Relaxed structures from a DFT study of SiH2SiH2 adsorbed on Si-terminated ZrSi2(021) (axes c < a < b)

They can include metastable forms and reference structures, such as a clean host or a free molecule. Learned potentials proposed many of the starting structures, and made any amorphous part.

A slab (H4Si38Zr18), relaxed in rev-vdW-DF2 with the first 30 atoms held:
60
Lattice="9.9472 0 0 -3.7619 9.2084 0 0 0 25" pbc="T T F"
Si 2.498 0.55 6
Si 4.559 3.619 6
Si 6.621 6.689 6
Si 7.399 1.712 6.352
Si -0.487 4.781 6.352
Si 1.575 7.851 6.352
Zr 9.669 0.187 7.045
Zr 1.783 3.256 7.045
Zr 3.845 6.326 7.045
Zr 4.782 1.242 7.301
Zr 6.844 4.311 7.301
Zr -1.041 7.381 7.301
Si -0.833 2.787 7.994
Si 1.229 5.856 7.994
Si 3.291 8.926 7.994
Si 2.007 0.879 8.345
Si 4.068 3.949 8.345
Si 6.13 7.018 8.345
Si 5.917 2.707 9.291
Si -1.969 5.777 9.291
Si 0.093 8.846 9.291
Si 8.756 0.8 9.642
Si 0.871 3.869 9.642
Si 2.932 6.939 9.642
Zr 3.141 2.345 10.335
Zr 5.202 5.414 10.335
Zr -2.683 8.484 10.335
Zr 6.14 0.33 10.591
Zr 8.202 3.4 10.591
Zr 0.316 6.469 10.591
Si 0.508 1.892 11.277
Si 2.567 4.958 11.279
Si 4.626 8.023 11.277
Si 5.419 3.042 11.648
Si -2.449 6.091 11.634
Si -0.38 9.172 11.635
Si 7.256 1.807 12.566
Si -0.627 4.862 12.584
Si 1.447 7.95 12.584
Si 2.28 2.953 13.03
Si 4.314 5.981 13.03
Si -3.552 9.067 12.971
Zr 4.591 1.387 13.625
Zr 6.637 4.434 13.625
Zr -1.209 7.494 13.595
Zr -0.407 2.479 13.876
Zr 1.676 5.556 13.869
Zr 3.736 8.647 13.876
Si 1.94 0.904 14.405
Si 6.082 7.07 14.405
Si 3.895 4.065 14.571
Si 6.98 1.993 14.884
Si -0.855 5.031 14.92
Si 1.205 8.097 14.92
H -0.417 2.218 16.042
H 3.974 8.756 16.042
Si 0.582 1.034 16.292
Si 5.447 8.278 16.292
H 1.212 1.44 17.587
H 5.31 7.54 17.586

A slab (H4Si38Zr18), relaxed in rev-vdW-DF2 with the first 30 atoms held:
60
Lattice="9.9472 0 0 -3.7619 9.2084 0 0 0 25" pbc="T T F"
Si 2.498 0.55 6
Si 4.559 3.619 6
Si 6.621 6.689 6
Si 7.399 1.712 6.352
Si -0.487 4.781 6.352
Si 1.575 7.851 6.352
Zr 9.669 0.187 7.045
Zr 1.783 3.256 7.045
Zr 3.845 6.326 7.045
Zr 4.782 1.242 7.301
Zr 6.844 4.311 7.301
Zr -1.041 7.381 7.301
Si -0.833 2.787 7.994
Si 1.229 5.856 7.994
Si 3.291 8.926 7.994
Si 2.007 0.879 8.345
Si 4.068 3.949 8.345
Si 6.13 7.018 8.345
Si 5.917 2.707 9.291
Si -1.969 5.777 9.291
Si 0.093 8.846 9.291
Si 8.756 0.8 9.642
Si 0.871 3.869 9.642
Si 2.932 6.939 9.642
Zr 3.141 2.345 10.335
Zr 5.202 5.414 10.335
Zr -2.683 8.484 10.335
Zr 6.14 0.33 10.591
Zr 8.202 3.4 10.591
Zr 0.316 6.469 10.591
Si 0.492 1.878 11.263
Si 2.562 4.957 11.268
Si 4.634 8.024 11.275
Si -0.416 9.178 11.648
Si 5.433 3.049 11.652
Si -2.467 6.103 11.663
Si 7.235 1.832 12.587
Si -0.644 4.894 12.604
Si 1.42 7.949 12.569
Si 2.205 2.881 12.967
Si 4.321 6.015 12.975
Si -3.533 9.143 12.983
Zr 4.568 1.355 13.607
Zr -1.242 7.534 13.638
Zr 6.656 4.457 13.739
Zr 3.722 8.643 13.807
Zr -0.393 2.491 13.869
Zr 1.69 5.574 13.874
Si 3.919 3.927 14.29
Si 5.972 7.132 14.424
Si 1.822 0.984 14.565
Si 7.035 1.931 14.93
Si -0.815 5.044 14.949
Si 1.217 8.136 14.897
H 6.387 4.474 15.89
H 2.247 5.876 16.119
Si 3.397 4.867 16.335
Si 5.575 5.783 16.277
H 2.994 3.99 17.476
H 6.281 6.146 17.548
